Relaxed structures from a DFT study of Te on O's site in Ga2O3 (C2/m)

They can include metastable forms and reference structures, such as a clean host or a free molecule. Learned potentials proposed many of the starting structures, and made any amorphous part.

A periodic cell (Ga68O101Te, charge +2), relaxed in HSE06:
170
Lattice="-3.3507 -4.5598 -11.2842 -1.3888 -12.1593 5.641 -10.8679 6.0797 -5.6454" pbc="T T T"
Ga -13.867 1.462 -16.165
Ga -13.543 -1.54 -15.246
Te -12.611 1.371 -13.951
O -13.051 -4.625 -13.507
O -13.092 -1.645 -13.467
Ga -10.22 -3.027 -12.97
O -9.215 -4.54 -12.687
O -9.194 -1.515 -12.706
Ga -10.097 0.038 -12.74
Ga -13.416 -6.121 -12.336
Ga -13.413 -3.147 -12.34
Ga -13.487 -0.208 -12.176
O -11.525 -6.091 -11.66
O -5.37 -4.549 -11.664
O -11.528 -3.05 -11.643
O -11.494 -0.028 -11.533
O -13.567 -7.635 -10.939
O -7.47 -6.065 -10.94
O -13.576 -4.582 -10.932
O -7.464 -3.046 -10.944
O -13.582 -1.563 -10.854
Ga -11.603 -10.537 -10.352
Ga -11.674 -7.548 -10.268
Ga -5.666 -6.138 -10.224
Ga -11.686 -4.545 -10.244
Ga -5.627 -3.026 -10.239
Ga -11.67 -1.526 -10.172
Ga -11.681 1.524 -10.164
O -3.776 -6.198 -10.055
O -9.765 -7.591 -9.937
O -9.781 -4.556 -9.927
O -9.76 -1.516 -9.918
O -9.768 1.516 -9.884
Ga -8.779 -9.105 -9.619
Ga -8.802 -6.071 -9.628
Ga -8.796 -3.043 -9.63
Ga -8.763 -0.003 -9.612
O -11.929 -9.066 -9.114
O -5.951 -7.649 -9.071
O -12.032 -6.058 -9.092
O -5.911 -4.576 -9.098
O -12.022 -3.041 -9.065
O -5.914 -1.523 -9.076
O -12.007 3.074 -9.052
O -12.048 0.009 -9.032
O -12.302 -11.757 -8.804
O -8.3 -6.072 -7.872
O -8.31 -3.037 -7.868
O -8.341 -12.146 -7.849
O -8.326 -9.108 -7.847
O -8.323 -0.001 -7.844
Ga -5.442 -10.675 -7.308
Ga -11.531 -9.061 -7.301
Ga -5.459 -7.652 -7.31
Ga -11.565 -6.044 -7.325
Ga -5.436 -4.589 -7.331
Ga -11.555 -3.025 -7.294
Ga -5.411 -1.551 -7.316
Ga -11.566 0.016 -7.268
Ga -11.576 3.078 -7.266
O -4.37 -3.09 -7.088
O -4.45 -12.192 -7.013
O -10.55 -10.579 -6.953
O -4.459 -9.159 -7.004
O -10.561 -7.55 -7.009
O -4.463 -6.122 -7.04
O -10.562 -4.542 -7.02
O -10.569 -1.505 -7.018
O -10.585 1.553 -6.994
O -10.595 4.644 -6.995
Ga -8.657 -13.67 -6.709
Ga -8.635 -10.621 -6.682
Ga -8.646 -7.582 -6.705
Ga -8.644 -4.554 -6.719
Ga -8.655 -1.53 -6.705
Ga -8.693 1.5 -6.706
Ga -2.55 -2.869 -6.478
O -6.787 1.498 -6.055
O -6.797 -13.674 -6.022
O -6.775 -10.654 -6.005
O -12.87 -9.053 -5.958
O -6.774 -7.609 -5.999
O -12.911 -6.054 -6.034
O -6.754 -4.551 -6.028
O -6.756 -1.534 -6.022
O -8.84 -12.168 -5.292
O -8.818 -9.108 -5.276
O -8.797 -6.068 -5.325
O -2.692 -4.528 -5.282
O -8.817 -3.038 -5.305
O -8.826 0.003 -5.288
O -2.713 -1.458 -5.23
O -8.816 3.092 -5.248
Ga -6.929 2.922 -4.756
Ga -6.935 -12.172 -4.611
Ga -6.945 -9.123 -4.595
Ga -13.023 -7.582 -4.602
Ga -6.929 -6.084 -4.611
Ga -6.93 -3.042 -4.625
Ga -6.958 -0.029 -4.6
O -5.108 -15.19 -4.354
O -5.025 -12.196 -4.263
O -5.045 -9.14 -4.262
O -11.14 -7.59 -4.253
O -5.016 -6.08 -4.297
O -11.162 -4.561 -4.285
O -5.01 -3.02 -4.314
O -11.168 -1.526 -4.292
O -5.054 0.03 -4.278
O -11.171 1.499 -4.274
Ga -10.145 -6.067 -4.062
Ga -4.032 -13.726 -3.977
Ga -4.054 -10.662 -3.994
Ga -10.162 -9.123 -3.997
Ga -4.053 -4.55 -3.982
Ga -10.172 -3.037 -4.029
Ga -10.176 -0.015 -3.99
Ga -4.085 -7.618 -3.938
Ga -4.078 -1.483 -3.949
O -7.294 -10.656 -3.457
O -7.25 -4.557 -3.471
O -7.279 -1.532 -3.453
O -7.301 1.542 -3.472
O -7.265 -7.599 -3.43
O -9.613 -6.088 -2.32
O -9.71 -3.045 -2.252
O -3.602 -13.658 -2.185
O -3.597 -10.611 -2.22
O -9.712 -9.123 -2.207
O -3.612 -7.596 -2.182
O -3.613 -4.564 -2.214
O -3.58 -1.495 -2.198
O -3.587 1.527 -2.22
Ga -6.813 -10.667 -1.703
Ga -6.808 -7.603 -1.661
Ga -6.781 -4.55 -1.708
Ga -6.84 -1.511 -1.675
O -5.835 -12.178 -1.374
O -5.843 -6.082 -1.356
O -11.975 -4.621 -1.372
O -5.83 -3.019 -1.402
O -5.865 -9.136 -1.347
Ga -10.005 -7.58 -1.158
Ga -9.998 -4.568 -1.179
Ga -3.925 -12.102 -1.069
Ga -3.936 -3.045 -1.068
Ga -3.963 0.015 -1.053
Ga -3.942 -9.109 -1.043
Ga -3.93 -6.073 -1.035
O -2.042 -9.113 -0.366
O -8.134 -4.547 -0.418
O -2.089 -3.07 -0.381
O -8.138 -7.603 -0.29
O -2.052 -6.085 -0.349
O -10.176 -6.071 0.115
O -4.12 -10.606 0.347
O -4.102 -7.612 0.371
O -4.11 -4.575 0.356
Ga -2.201 -10.608 0.995
Ga -2.218 -4.589 1.045
Ga -2.212 -7.609 1.059
O -6.49 -9.082 1.416
O -6.426 -6.082 1.403
Ga -5.455 -10.611 1.652
Ga -5.424 -7.593 1.664
O -2.593 -12.138 2.114
O -2.54 -9.137 2.21
O -2.563 -6.101 2.21
Ga -2.198 -12.14 3.847
Ga -2.086 -9.148 3.986

A periodic cell (Ga68O101Te, charge +1, net moment 1 μB), relaxed in HSE06:
170
Lattice="-3.3507 -4.5598 -11.2842 -1.3888 -12.1593 5.641 -10.8679 6.0797 -5.6454" pbc="T T T"
Ga -13.825 1.515 -16.088
Ga -13.518 -1.516 -15.243
Te -12.684 1.517 -13.855
O -13.06 -4.623 -13.492
O -13.093 -1.623 -13.457
Ga -10.195 -3.054 -12.941
Ga -10.146 -0.019 -12.904
O -9.199 -4.57 -12.662
O -9.184 -1.548 -12.653
Ga -13.418 -6.123 -12.324
Ga -13.406 -3.138 -12.331
Ga -13.442 -0.2 -12.146
O -11.525 -6.107 -11.652
O -5.372 -4.563 -11.66
O -11.523 -3.072 -11.633
O -11.474 -0.076 -11.564
O -13.572 -7.64 -10.923
O -7.461 -6.079 -10.925
O -13.576 -4.59 -10.921
O -7.46 -3.06 -10.93
O -13.575 -1.582 -10.85
Ga -11.683 -7.602 -10.263
Ga -5.638 -6.12 -10.223
Ga -11.686 -4.57 -10.236
Ga -5.638 -3.01 -10.232
Ga -11.644 -1.54 -10.183
Ga -11.678 1.521 -10.184
O -3.739 -6.153 -10.022
O -9.775 -7.614 -9.92
O -9.779 -4.568 -9.916
O -9.746 -1.529 -9.884
O -9.769 1.515 -9.894
Ga -8.763 -9.116 -9.623
Ga -8.806 -6.089 -9.628
Ga -8.787 -3.057 -9.613
Ga -8.768 -0.001 -9.608
O -11.936 -12.142 -9.088
O -11.962 -9.154 -9.087
O -5.922 -7.631 -9.065
O -12.023 -6.094 -9.092
O -5.894 -4.564 -9.087
O -12.009 -3.055 -9.065
O -5.935 -1.499 -9.076
O -12.01 3.063 -9.051
O -12.022 -0.004 -9.044
O -8.341 -12.156 -7.854
O -8.303 -6.08 -7.872
O -8.331 -9.124 -7.848
O -8.305 -3.042 -7.85
O -8.324 0.009 -7.832
Ga -5.445 -13.713 -7.293
Ga -5.442 -10.671 -7.299
Ga -11.523 -9.102 -7.271
Ga -5.431 -7.631 -7.303
Ga -11.568 -6.068 -7.321
Ga -5.429 -4.566 -7.315
Ga -11.552 -3.039 -7.293
Ga -5.458 -1.495 -7.309
Ga -11.554 0.01 -7.276
Ga -11.563 3.064 -7.272
O -4.455 -12.195 -7.007
O -10.575 -10.641 -6.987
O -4.453 -9.155 -6.996
O -10.561 -7.576 -7.021
O -4.436 -6.097 -7.027
O -10.564 -4.561 -7.022
O -4.459 -3.023 -7.03
O -10.569 -1.517 -7.007
O -10.577 1.541 -6.993
O -10.584 4.621 -7.014
Ga -8.666 -13.676 -6.711
Ga -8.661 -10.641 -6.687
Ga -8.643 -7.593 -6.711
Ga -8.647 -4.562 -6.711
Ga -8.661 -1.519 -6.691
Ga -8.675 1.524 -6.67
Ga -2.599 -2.849 -6.533
O -6.813 -13.666 -6.026
O -6.784 -10.646 -6.005
O -6.769 -7.606 -6.013
O -12.907 -6.058 -6.027
O -6.759 -4.56 -6.017
O -6.78 -1.513 -6
O -6.789 1.535 -6
O -12.862 -9.058 -5.942
O -8.841 -12.158 -5.285
O -8.83 -9.112 -5.29
O -8.802 -6.073 -5.329
O -8.82 -3.043 -5.293
O -8.832 0.004 -5.273
O -8.829 3.073 -5.269
O -2.687 -4.563 -5.246
O -2.718 -1.472 -5.234
Ga -6.953 -12.15 -4.604
Ga -6.95 -9.12 -4.603
Ga -13.034 -7.593 -4.602
Ga -6.929 -6.077 -4.614
Ga -6.935 -3.038 -4.61
Ga -6.954 0.001 -4.587
Ga -6.942 3.026 -4.607
O -5.132 -15.133 -4.397
O -5.044 -12.165 -4.272
O -5.046 -9.128 -4.268
O -11.142 -7.59 -4.264
O -5.018 -6.084 -4.289
O -11.159 -4.556 -4.288
O -5.018 -3.038 -4.282
O -11.161 -1.521 -4.276
O -5.044 0.009 -4.264
O -11.158 1.519 -4.257
Ga -10.15 -6.068 -4.064
Ga -4.051 -13.688 -3.975
Ga -4.059 -10.646 -3.987
Ga -10.168 -9.124 -3.999
Ga -4.044 -4.562 -3.963
Ga -10.169 -3.035 -4.013
Ga -10.174 -0.003 -3.978
Ga -4.077 -7.615 -3.935
Ga -4.074 -1.506 -3.945
O -7.27 -7.593 -3.456
O -7.259 -4.557 -3.456
O -7.302 -10.633 -3.443
O -7.279 -1.527 -3.442
O -7.296 1.523 -3.433
O -9.622 -6.083 -2.327
O -3.624 -13.58 -2.192
O -3.577 -10.59 -2.223
O -9.711 -9.131 -2.221
O -3.581 -7.587 -2.186
O -3.587 -4.563 -2.199
O -9.709 -3.05 -2.235
O -3.572 -1.512 -2.192
O -3.576 1.509 -2.212
Ga -6.847 -10.624 -1.669
Ga -6.798 -7.594 -1.69
Ga -6.789 -4.558 -1.689
Ga -6.837 -1.527 -1.667
O -5.857 -12.137 -1.367
O -5.837 -9.117 -1.383
O -5.818 -6.079 -1.387
O -11.973 -4.62 -1.383
O -5.825 -3.033 -1.383
Ga -9.994 -7.59 -1.163
Ga -9.994 -4.584 -1.168
Ga -3.937 -12.071 -1.065
Ga -3.922 -3.048 -1.053
Ga -3.93 -9.096 -1.043
Ga -3.914 -6.072 -1.028
Ga -3.946 0.001 -1.047
O -2.032 -9.114 -0.36
O -8.138 -7.598 -0.389
O -8.135 -4.565 -0.389
O -2.064 -3.058 -0.367
O -2.032 -6.08 -0.344
O -10.179 -6.082 0.115
O -4.099 -10.618 0.343
O -4.081 -7.606 0.367
O -4.084 -4.564 0.362
Ga -2.193 -10.616 1.002
Ga -8.242 -6.088 0.959
Ga -2.202 -7.605 1.062
Ga -2.196 -4.576 1.051
O -6.379 -6.08 1.346
O -6.419 -9.124 1.365
Ga -5.431 -10.64 1.655
Ga -5.424 -7.611 1.656
O -2.587 -12.145 2.127
O -2.538 -9.137 2.21
O -2.548 -6.093 2.214
Ga -2.177 -12.159 3.865

A periodic cell (Ga68O101Te), relaxed in HSE06:
170
Lattice="-3.3507 -4.5598 -11.2842 -1.3888 -12.1593 5.641 -10.8679 6.0797 -5.6454" pbc="T T T"
Ga -13.518 1.531 -15.27
O -13.063 -4.565 -13.5
O -13.083 -1.518 -13.505
O -13.072 1.518 -13.498
Ga -10.188 -3.068 -12.95
Ga -10.191 -0.032 -12.946
O -9.199 -1.55 -12.658
Ga -13.423 -3.031 -12.357
Ga -13.412 -6.077 -12.342
Ga -13.419 -0.001 -12.34
O -11.509 -6.078 -11.675
O -5.361 -4.558 -11.699
O -11.553 -3.025 -11.679
O -11.535 -0.009 -11.655
O -7.404 -6.078 -11.137
O -13.571 -7.588 -10.934
O -13.581 -4.572 -10.936
O -7.437 -3.06 -10.926
O -13.583 -1.52 -10.93
Ga -5.473 -6.081 -10.306
Ga -11.742 -4.535 -10.259
Ga -5.518 -3.02 -10.277
Ga -11.697 -1.513 -10.257
Ga -11.702 1.518 -10.253
Ga -11.682 -10.655 -10.236
Ga -11.739 -7.631 -10.245
Ga -8.985 -6.085 -10.19
O -9.848 -4.489 -10.053
O -9.846 -7.679 -10.039
O -3.585 -6.08 -9.974
O -9.786 -1.521 -9.924
O -9.794 1.512 -9.917
Ga -8.773 -9.126 -9.604
Ga -8.783 -3.038 -9.623
Ga -8.802 -0.002 -9.635
O -12.033 -12.174 -9.076
O -12.054 -9.144 -9.08
O -5.701 -7.635 -9.138
O -12.003 -6.081 -9.1
O -5.708 -4.525 -9.145
O -12.058 -3.023 -9.092
O -5.882 -1.515 -9.095
O -12.044 0.004 -9.092
O -12.023 3.044 -9.108
Te -7.811 -6.088 -8.059
O -8.321 0.047 -7.871
O -8.328 -12.219 -7.849
O -8.363 -9.228 -7.818
O -8.368 -2.942 -7.839
Ga -5.449 -10.645 -7.299
Ga -11.593 -9.162 -7.313
Ga -5.449 -7.596 -7.286
Ga -11.561 -6.084 -7.321
Ga -5.445 -4.563 -7.297
Ga -11.603 -3.005 -7.32
Ga -5.438 -1.517 -7.32
Ga -11.582 0.019 -7.321
Ga -11.547 3.049 -7.343
O -10.558 4.561 -7.052
O -4.452 -12.164 -7.02
O -10.596 -10.675 -7.004
O -4.459 -9.129 -7.007
O -10.619 -7.634 -7.009
O -4.447 -6.079 -6.988
O -10.626 -4.53 -7.015
O -4.45 -3.033 -7.021
O -10.599 -1.496 -7.017
O -10.574 1.527 -7.047
Ga -8.68 -13.719 -6.681
Ga -8.674 -10.73 -6.687
Ga -2.544 -3.041 -6.709
Ga -8.671 -1.441 -6.709
Ga -8.669 1.542 -6.689
Ga -8.758 -7.784 -6.518
Ga -8.766 -4.386 -6.537
O -6.777 -13.692 -6.015
O -6.784 -10.676 -5.994
O -12.921 -9.136 -6.016
O -12.896 -6.079 -6.021
O -6.777 -1.493 -6.024
O -6.772 1.524 -6.01
O -6.72 -7.698 -5.878
O -6.717 -4.473 -5.892
O -8.84 -12.184 -5.281
O -2.713 -4.558 -5.289
O -2.686 -1.512 -5.326
O -8.829 0.008 -5.305
O -8.823 3.031 -5.284
O -8.852 -9.179 -5.22
O -8.832 -6.084 -5.195
O -8.855 -2.994 -5.241
Ga -6.937 -12.157 -4.598
Ga -13.067 -7.6 -4.625
Ga -6.906 -3.038 -4.582
Ga -6.93 0.011 -4.635
Ga -6.946 3.033 -4.589
Ga -6.904 -9.127 -4.545
Ga -6.951 -6.08 -4.537
O -4.991 -15.179 -4.316
O -5.025 -12.155 -4.272
O -11.162 -7.607 -4.279
O -11.16 -4.564 -4.274
O -5.009 -3.023 -4.25
O -11.169 -1.521 -4.269
O -5.027 0.009 -4.295
O -11.123 1.489 -4.318
O -5.003 -9.132 -4.221
O -5.037 -6.084 -4.234
Ga -4.037 -13.667 -3.985
Ga -4.031 -10.648 -3.968
Ga -4.035 -7.597 -3.968
Ga -4.05 -4.562 -3.995
Ga -10.204 -3.038 -3.951
Ga -4.023 -1.504 -4.046
Ga -10.155 -0.018 -3.992
Ga -10.177 3.023 -3.993
Ga -10.211 -9.135 -3.942
Ga -10.187 -6.088 -3.94
O -7.31 -1.509 -3.489
O -7.272 -10.646 -3.428
O -7.29 -7.608 -3.384
O -7.284 -4.542 -3.392
O -7.287 1.505 -3.445
O -3.506 -1.515 -2.309
O -3.563 -13.678 -2.222
O -3.557 -10.641 -2.201
O -9.709 -9.109 -2.193
O -3.581 -7.592 -2.19
O -9.719 -6.086 -2.183
O -3.579 -4.573 -2.22
O -9.708 -3.039 -2.198
O -3.578 1.518 -2.233
Ga -6.815 -10.641 -1.656
Ga -6.864 -1.52 -1.737
Ga -6.816 -7.595 -1.627
Ga -6.818 -4.543 -1.627
O -5.825 -12.161 -1.386
O -5.83 -9.122 -1.357
O -11.953 -4.555 -1.402
O -5.826 -3.005 -1.395
O -5.829 -0.03 -1.415
O -5.835 -6.068 -1.341
Ga -3.913 -12.161 -1.064
Ga -3.873 -3.028 -1.144
Ga -3.875 -0.017 -1.145
Ga -3.925 -9.116 -1.046
Ga -10.051 -7.597 -1.025
Ga -3.933 -6.072 -1.03
Ga -10.053 -4.568 -1.047
O -2.049 -9.106 -0.356
O -2.044 -6.072 -0.364
O -8.188 -4.578 -0.368
O -2.015 -3.037 -0.411
O -8.163 -7.604 -0.343
O -4.085 -10.639 0.351
O -4.095 -7.596 0.372
O -10.213 -6.083 0.362
O -4.083 -4.542 0.373
Ga -2.201 -10.64 1.031
Ga -2.175 -4.586 1.019
Ga -2.214 -7.602 1.056
O -6.427 -9.121 1.367
O -6.425 -6.085 1.384
Ga -5.431 -10.632 1.636
Ga -5.439 -7.604 1.665
O -2.532 -12.16 2.177
O -2.542 -9.128 2.2
O -2.544 -6.087 2.207
Ga -2.058 -12.159 3.943
Ga -2.088 -9.123 3.973
